Relaxed crystal structures

K3MoOHS4 (Pmn21), relaxed in r2SCAN+rVV10:
{"group": "Pmn2_1", "cell": {"a": 9.512, "b": 6.329, "c": 8.018}, "sites": [["K", "2a", 0, 0.0017, 0], ["K", "4b", 0.229, 0.6088, 0.2576], ["Mo", "2a", 0, 0.9963, 0.5098], ["O", "2a", 0, 0.8691, 0.3182], ["H", "2a", 0, 0.5932, 0.8254], ["S", "2a", 0, 0.3421, 0.4788], ["S", "2a", 0, 0.4988, 0.9762], ["S", "4b", 0.1883, 0.8995, 0.6514]]}

Li4MoO5 (P-1), relaxed in r2SCAN+rVV10:
{"group": "P-1", "cell": {"a": 5.072, "b": 7.633, "c": 5.025, "alpha": 102.16, "beta": 101.28, "gamma": 108.24}, "sites": [["Mo", "2i", 0.23, 0.2182, 0.1035], ["O", "2i", 0.1797, 0.9591, 0.8678], ["O", "2i", 0.5759, 0.3392, 0.0499], ["O", "2i", 0.1889, 0.427, 0.3322], ["O", "2i", 0.3922, 0.155, 0.4256], ["O", "2i", 0.012, 0.248, 0.7757], ["Li", "2i", 0.8114, 0.2981, 0.4234], ["Li", "2i", 0.3861, 0.3892, 0.6891], ["Li", "2i", 0.6, 0.097, 0.7809], ["Li", "1c", 0, 0.5, 0], ["Li", "1b", 0, 0, 0.5]]}

Li4MoO5 (I4), relaxed in r2SCAN+rVV10:
{"group": "I4", "cell": {"a": 6.438, "c": 4.203}, "sites": [["Mo", "2a", 0, 0, 0.055], ["O", "2a", 0, 0, 0.4864], ["O", "8c", 0.275, 0.089, -0.0106], ["Li", "8c", 0.1868, 0.402, 0.0081]]}

Li4MoO5 (Cc), relaxed in r2SCAN+rVV10:
{"group": "Cc", "cell": {"a": 5.034, "b": 14.449, "c": 5.768, "beta": 124.73}, "sites": [["Mo", "4a", 0, 0.1088, 0.27], ["O", "4a", 0.0015, -0.0043, 0.9861], ["O", "4a", -0.0009, 0.1953, 0.4952], ["O", "4a", 0.0027, 0.1908, 0.0173], ["O", "4a", 0.4494, 0.099, 0.469], ["O", "4a", 0.5502, 0.0985, 0.0192], ["Li", "4a", 0.0208, 0.3059, 0.257], ["Li", "4a", 0.0033, 0.5006, 0.2464], ["Li", "4a", -0.0121, 0.7037, 0.2505], ["Li", "4a", 0.0203, 0.9014, 0.2672]]}

Li4MoO5 (Cc), relaxed in r2SCAN:
{"group": "Cc", "cell": {"a": 5.071, "b": 14.513, "c": 5.79, "beta": 124.57}, "sites": [["Mo", "4a", 0, 0.1094, 0.272], ["O", "4a", 0.002, -0.005, 0.9824], ["O", "4a", -0.001, 0.1953, 0.4953], ["O", "4a", 0.0036, 0.1904, 0.0177], ["O", "4a", 0.4438, 0.0989, 0.4641], ["O", "4a", 0.5537, 0.0986, 0.019], ["Li", "4a", 0.0275, 0.3067, 0.2571], ["Li", "4a", 0.0065, 0.5005, 0.2462], ["Li", "4a", -0.0135, 0.7034, 0.2504], ["Li", "4a", 0.0378, 0.9016, 0.2767]]}

Li3MoO4(OH) (Cc), relaxed in r2SCAN+rVV10:
{"group": "Cc", "cell": {"a": 5.253, "b": 14.082, "c": 5.651, "beta": 121.68}, "sites": [["Mo", "4a", 0.98, 0.1064, 0.252], ["O", "4a", 0.0258, -0.0033, 0.976], ["O", "4a", 0.0037, 0.1958, 0.4866], ["O", "4a", 0.034, 0.1904, 0.0193], ["O", "4a", 0.4488, 0.1036, 0.4538], ["O", "4a", 0.5828, 0.1008, 0.0194], ["Li", "4a", 0.0768, 0.3071, 0.25], ["H", "4a", 0.5266, 0.04, 0.5092], ["Li", "4a", 0.0063, 0.7042, 0.2531], ["Li", "4a", 0.1408, 0.9017, 0.3155]]}

NaLi3MoO5 (Cc), relaxed in r2SCAN+rVV10:
{"group": "Cc", "cell": {"a": 5.149, "b": 15.323, "c": 6.26, "beta": 127.27}, "sites": [["Mo", "4a", 0, 0.1168, 0.272], ["O", "4a", 0.0059, -0.0184, 0.9488], ["O", "4a", -0.0156, 0.1995, 0.4679], ["O", "4a", 0.0151, 0.1984, 0.039], ["O", "4a", 0.4422, 0.1001, 0.4374], ["O", "4a", 0.5733, 0.0954, -0.0153], ["Li", "4a", 0.0328, 0.3007, 0.2698], ["Li", "4a", 0.006, 0.4994, 0.2291], ["Li", "4a", -0.0084, 0.7095, 0.2922], ["Na", "4a", 0.0138, 0.898, 0.2605]]}

LiMoO3(OH)·H2O (P21), relaxed in r2SCAN+rVV10:
{"group": "P2_1", "cell": {"a": 5.505, "b": 5.164, "c": 6.534, "beta": 94.88}, "sites": [["Mo", "2a", 0.2641, 0.04, 0.0386], ["O", "2a", 0.0598, 0.2966, 0.0611], ["O", "2a", 0.548, 0.2097, 0.0807], ["O", "2a", 0.2351, 0.8733, 0.2673], ["O", "2a", 0.801, 0.5822, 0.277], ["O", "2a", 0.6646, 0.939, 0.5185], ["Li", "2a", 0.6624, 0.307, 0.4319], ["H", "2a", 0.9589, 0.6701, 0.2895], ["H", "2a", 0.7041, 0.8026, 0.4177], ["H", "2a", 0.7764, 0.913, 0.6394]]}

Li2MoO3(OH)2 (Cc), relaxed in r2SCAN+rVV10:
{"group": "Cc", "cell": {"a": 5.106, "b": 14.411, "c": 5.95, "beta": 124.48}, "sites": [["Mo", "4a", 0, 0.11, 0.27], ["O", "4a", 0.0274, 0.006, 0.8832], ["O", "4a", 0.0048, 0.1889, 0.4974], ["O", "4a", 0.0177, 0.1923, 0.0407], ["O", "4a", 0.4721, 0.1111, 0.4622], ["O", "4a", 0.5435, 0.1077, 0.0039], ["Li", "4a", 0.0353, 0.3064, 0.2538], ["Li", "4a", 0.0008, 0.7156, 0.2609], ["H", "4a", 0.6183, 0.0621, 0.5766], ["H", "4a", 0.3655, 0.0685, 0.9691]]}

NaMoO3(OH)·H2O (P21), relaxed in r2SCAN+rVV10:
{"group": "P2_1", "cell": {"a": 5.529, "b": 5.148, "c": 7.248, "beta": 100.36}, "sites": [["Mo", "2a", 0.2637, 0.04, 0.0387], ["O", "2a", 0.0209, 0.2483, 0.0643], ["O", "2a", 0.522, 0.2584, 0.0789], ["O", "2a", 0.294, 0.8618, 0.2462], ["O", "2a", 0.844, 0.6082, 0.25], ["O", "2a", 0.7365, 0.9104, 0.5112], ["Na", "2a", 0.6351, 0.3287, 0.4103], ["H", "2a", 0.9987, 0.7012, 0.252], ["H", "2a", 0.7688, 0.8019, 0.4044], ["H", "2a", 0.8823, 0.9054, 0.6087]]}

Li3AgMoO5 (Cc), relaxed in r2SCAN+rVV10:
{"group": "Cc", "cell": {"a": 5.164, "b": 15.958, "c": 6.391, "beta": 128.02}, "sites": [["Mo", "4a", 0, 0.1231, 0.275], ["O", "4a", 0.0004, -0.0085, 0.7884], ["O", "4a", 0, 0.1882, 0.5107], ["O", "4a", 0, 0.1872, 0.035], ["O", "4a", 0.4672, 0.1227, 0.5026], ["O", "4a", 0.5328, 0.1225, 0.0376], ["Li", "4a", 0.0037, 0.308, 0.2726], ["Ag", "4a", 0.0001, 0.5005, 0.2785], ["Li", "4a", -0.0034, 0.6991, 0.2694], ["Li", "4a", 0.0009, 0.8842, 0.2745]]}

NaLi3MoO5 (Cc), relaxed in r2SCAN+rVV10:
{"group": "Cc", "cell": {"a": 5.232, "b": 15.364, "c": 6.128, "beta": 125.46}, "sites": [["Mo", "4a", 0, 0.1203, 0.275], ["O", "4a", 0.0025, -0.0059, 0.8563], ["O", "4a", -0.0013, 0.1902, 0.5092], ["O", "4a", 0.0053, 0.1904, 0.021], ["O", "4a", 0.4356, 0.1153, 0.4578], ["O", "4a", 0.5567, 0.116, 0.0197], ["Li", "4a", 0.0441, 0.3084, 0.2553], ["Na", "4a", 0.0082, 0.5002, 0.254], ["Li", "4a", -0.0105, 0.7041, 0.2552], ["Li", "4a", 0.0795, 0.8857, 0.3083]]}
